Relaxed structures: Cd(0001) on MgCO3(10−14) (calcite structure)

The metal film is strained to fit the substrate, and the learned potential PET-MAD placed it. DFT then relaxed the substrate's upper half and the film's two nearest planes, with the rest of the film rigid.

The interface (16 C, 36 Cd, 16 Mg and 48 O atoms), relaxed in r2SCAN+rVV10:
116
Lattice="-8.6267 0 0 -3.6661 -7.8089 0 0 0 32.4037" pbc="T T F"
O -8.747 -7.448 5.5
O -4.908 -6.702 5.5
O -2.6 -3.544 5.5
O -7.388 -2.798 5.5
O -9.466 -4.767 6.12
O -5.265 -4.589 6.12
O -3.32 -0.862 6.12
O -7.746 -0.684 6.12
C -7.691 -7.577 6.169
C -4.575 -5.692 6.169
C -10.171 -3.673 6.169
C -7.056 -1.788 6.169
Mg -10.407 -6.651 6.334
Mg -7.371 -4.64 6.333
Mg -4.261 -2.746 6.334
Mg -1.225 -0.736 6.333
O -7.278 -6.612 6.953
O -3.526 -5.728 6.952
O -9.758 -2.708 6.953
O -6.007 -1.824 6.952
O -9.821 -7.012 8.247
O -7.448 -3.957 8.247
O -3.675 -3.108 8.247
O -1.302 -0.053 8.247
Mg -6.711 -6.986 8.938
Mg -3.623 -5.058 8.938
Mg -9.191 -3.082 8.938
Mg -6.103 -1.153 8.938
C -9.468 -6.018 8.982
O -5.711 -5.144 8.958
O -10.156 -4.935 8.958
C -6.398 -4.06 8.981
C -3.321 -2.114 8.982
O -8.191 -1.239 8.958
O -4.01 -1.031 8.958
C -0.252 -0.156 8.981
O -3.564 -6.983 9.723
O -8.429 -6.115 9.723
O -6.044 -3.079 9.723
O -2.282 -2.211 9.723
O -6.1 -7.366 10.918
O -3.706 -4.344 10.918
O -8.581 -3.463 10.919
O -6.188 -0.439 10.919
Mg -11.579 -7.373 11.716
C -5.747 -6.391 11.672
O -10.612 -5.524 11.7
Mg -8.521 -5.397 11.715
O -6.436 -5.307 11.698
C -2.675 -4.44 11.673
Mg -5.434 -3.468 11.711
C -8.228 -2.487 11.672
O -4.465 -1.618 11.696
Mg -2.375 -1.493 11.712
O -8.915 -1.401 11.695
C -5.155 -0.535 11.673
O -8.474 -7.354 12.415
O -4.703 -6.499 12.413
O -2.327 -3.449 12.413
O -7.185 -2.595 12.414
O -11.018 -7.747 13.701
O -8.622 -4.732 13.697
O -4.873 -3.845 13.692
O -2.478 -0.823 13.688
Mg -7.88 -7.721 14.347
Mg -4.778 -5.808 14.344
Mg -10.363 -3.812 14.347
Mg -7.261 -1.901 14.345
C -10.607 -6.78 14.478
O -6.883 -5.869 14.532
O -2.687 -5.689 14.535
C -7.574 -4.77 14.475
C -4.462 -2.875 14.468
O -9.366 -1.968 14.515
O -5.17 -1.784 14.52
C -1.428 -0.865 14.464
O -4.757 -7.667 15.139
O -9.546 -6.904 15.143
O -7.243 -3.756 15.147
O -3.402 -2.994 15.135
Cd -7.825 -3.688 18.016
Cd -9.063 -6.288 18.078
Cd -6.185 -6.297 18.107
Cd -3.733 -1.1 18.121
Cd -0.85 -1.081 18.08
Cd -3.306 -6.286 18.237
Cd -2.076 -3.685 18.182
Cd -6.608 -1.09 18.212
Cd -4.96 -3.699 18.274
Cd -7.708 -5.43 20.906
Cd -2.386 -0.221 20.941
Cd -10.574 -5.435 20.988
Cd -4.831 -5.434 21.005
Cd -9.355 -2.833 20.96
Cd -6.491 -2.829 20.969
Cd -3.603 -2.824 20.966
Cd -8.14 -0.233 20.959
Cd -5.259 -0.22 20.965
Cd -9.05 -6.29 23.721
Cd -6.175 -6.29 23.721
Cd -3.299 -6.29 23.721
Cd -7.828 -3.687 23.721
Cd -4.953 -3.687 23.721
Cd -2.077 -3.687 23.721
Cd -6.606 -1.084 23.721
Cd -3.731 -1.084 23.721
Cd -0.855 -1.084 23.721
Cd -10.56 -5.422 26.507
Cd -7.684 -5.422 26.507
Cd -4.809 -5.422 26.507
Cd -9.338 -2.819 26.507
Cd -6.462 -2.819 26.507
Cd -3.587 -2.819 26.507
Cd -8.116 -0.216 26.507
Cd -5.24 -0.216 26.507
Cd -2.365 -0.216 26.507

The strained film alone (36 Cd atoms), relaxed in r2SCAN+rVV10:
36
Lattice="-8.6267 0 0 -3.6661 -7.8089 0 0 0 32.4037" pbc="T T F"
Cd -9.053 -6.289 18.17
Cd -6.179 -6.294 18.162
Cd -3.302 -6.288 18.182
Cd -7.832 -3.689 18.166
Cd -4.953 -3.691 18.192
Cd -2.082 -3.687 18.151
Cd -6.607 -1.085 18.167
Cd -3.733 -1.088 18.172
Cd -0.857 -1.084 18.164
Cd -10.585 -5.437 20.978
Cd -7.711 -5.439 20.964
Cd -4.833 -5.436 20.981
Cd -9.362 -2.835 20.974
Cd -6.488 -2.836 20.967
Cd -3.611 -2.834 20.961
Cd -8.14 -0.232 20.969
Cd -5.266 -0.233 20.973
Cd -2.389 -0.229 20.968
Cd -9.05 -6.29 23.721
Cd -6.175 -6.29 23.721
Cd -3.299 -6.29 23.721
Cd -7.828 -3.687 23.721
Cd -4.953 -3.687 23.721
Cd -2.077 -3.687 23.721
Cd -6.606 -1.084 23.721
Cd -3.731 -1.084 23.721
Cd -0.855 -1.084 23.721
Cd -10.56 -5.422 26.507
Cd -7.684 -5.422 26.507
Cd -4.809 -5.422 26.507
Cd -9.338 -2.819 26.507
Cd -6.462 -2.819 26.507
Cd -3.587 -2.819 26.507
Cd -8.116 -0.216 26.507
Cd -5.24 -0.216 26.507
Cd -2.365 -0.216 26.507

The substrate's slab alone (16 C, 16 Mg and 48 O atoms), relaxed in r2SCAN+rVV10:
80
Lattice="-8.6267 0 0 -3.6661 -7.8089 0 0 0 32.4037" pbc="T T F"
O -8.747 -7.448 5.5
O -4.908 -6.702 5.5
O -2.6 -3.544 5.5
O -7.388 -2.798 5.5
O -9.466 -4.767 6.12
O -5.265 -4.589 6.12
O -3.32 -0.862 6.12
O -7.746 -0.684 6.12
C -7.691 -7.577 6.169
C -4.575 -5.692 6.169
C -10.171 -3.673 6.169
C -7.056 -1.788 6.169
Mg -10.407 -6.651 6.334
Mg -7.371 -4.64 6.333
Mg -4.261 -2.746 6.334
Mg -1.225 -0.736 6.333
O -7.278 -6.612 6.953
O -3.526 -5.728 6.952
O -9.758 -2.708 6.953
O -6.007 -1.824 6.952
O -9.821 -7.012 8.247
O -7.448 -3.957 8.247
O -3.675 -3.108 8.247
O -1.302 -0.053 8.247
Mg -6.711 -6.986 8.938
Mg -3.623 -5.058 8.938
Mg -9.191 -3.082 8.938
Mg -6.103 -1.153 8.938
C -9.468 -6.018 8.982
O -5.711 -5.144 8.958
O -10.156 -4.935 8.958
C -6.398 -4.06 8.981
C -3.321 -2.114 8.982
O -8.191 -1.239 8.958
O -4.01 -1.031 8.958
C -0.252 -0.156 8.981
O -3.564 -6.983 9.723
O -8.429 -6.115 9.723
O -6.044 -3.079 9.723
O -2.282 -2.211 9.723
O -6.099 -7.363 10.908
O -3.704 -4.344 10.908
O -8.58 -3.459 10.908
O -6.184 -0.44 10.908
Mg -11.57 -7.37 11.707
C -5.743 -6.389 11.659
O -10.607 -5.517 11.691
Mg -8.515 -5.389 11.707
O -6.429 -5.304 11.692
C -2.67 -4.436 11.659
Mg -5.423 -3.465 11.707
C -8.223 -2.484 11.659
O -4.46 -1.613 11.691
Mg -2.369 -1.484 11.707
O -8.909 -1.4 11.692
C -5.151 -0.531 11.659
O -8.471 -7.345 12.395
O -4.696 -6.499 12.395
O -2.325 -3.441 12.395
O -7.176 -2.595 12.395
O -11.01 -7.744 13.69
O -8.616 -4.723 13.69
O -4.863 -3.84 13.69
O -2.47 -0.818 13.69
Mg -7.884 -7.706 14.308
Mg -4.772 -5.814 14.308
Mg -10.364 -3.801 14.308
Mg -7.253 -1.909 14.308
C -10.598 -6.78 14.474
O -6.878 -5.864 14.523
O -2.678 -5.687 14.523
C -7.568 -4.76 14.474
C -4.452 -2.875 14.474
O -9.359 -1.959 14.523
O -5.158 -1.782 14.523
C -1.422 -0.855 14.474
O -4.756 -7.655 15.145
O -9.544 -6.908 15.144
O -7.236 -3.751 15.145
O -3.397 -3.004 15.144

The strained film alone (36 Cd atoms), relaxed in r2SCAN+rVV10:
36
Lattice="-8.6267 0 0 -3.6661 -7.8089 0 0 0 32.4037" pbc="T T F"
Cd -8.982 -6.248 17.356
Cd -6.106 -6.248 17.356
Cd -3.23 -6.248 17.356
Cd -7.759 -3.645 17.356
Cd -4.884 -3.645 17.356
Cd -2.008 -3.645 17.356
Cd -6.537 -1.042 17.356
Cd -3.662 -1.042 17.356
Cd -0.786 -1.042 17.356
Cd -10.529 -5.404 20.192
Cd -7.654 -5.404 20.192
Cd -4.778 -5.404 20.192
Cd -9.307 -2.801 20.192
Cd -6.432 -2.801 20.192
Cd -3.556 -2.801 20.192
Cd -8.085 -0.198 20.192
Cd -5.21 -0.198 20.192
Cd -2.334 -0.198 20.192
Cd -8.996 -6.26 22.965
Cd -6.121 -6.26 22.965
Cd -3.245 -6.26 22.965
Cd -7.774 -3.657 22.965
Cd -4.899 -3.657 22.965
Cd -2.023 -3.657 22.965
Cd -6.552 -1.054 22.965
Cd -3.677 -1.054 22.965
Cd -0.801 -1.054 22.965
Cd -10.506 -5.392 25.751
Cd -7.63 -5.392 25.751
Cd -4.755 -5.392 25.751
Cd -9.284 -2.789 25.751
Cd -6.408 -2.789 25.751
Cd -3.533 -2.789 25.751
Cd -8.062 -0.186 25.751
Cd -5.186 -0.186 25.751
Cd -2.311 -0.186 25.751
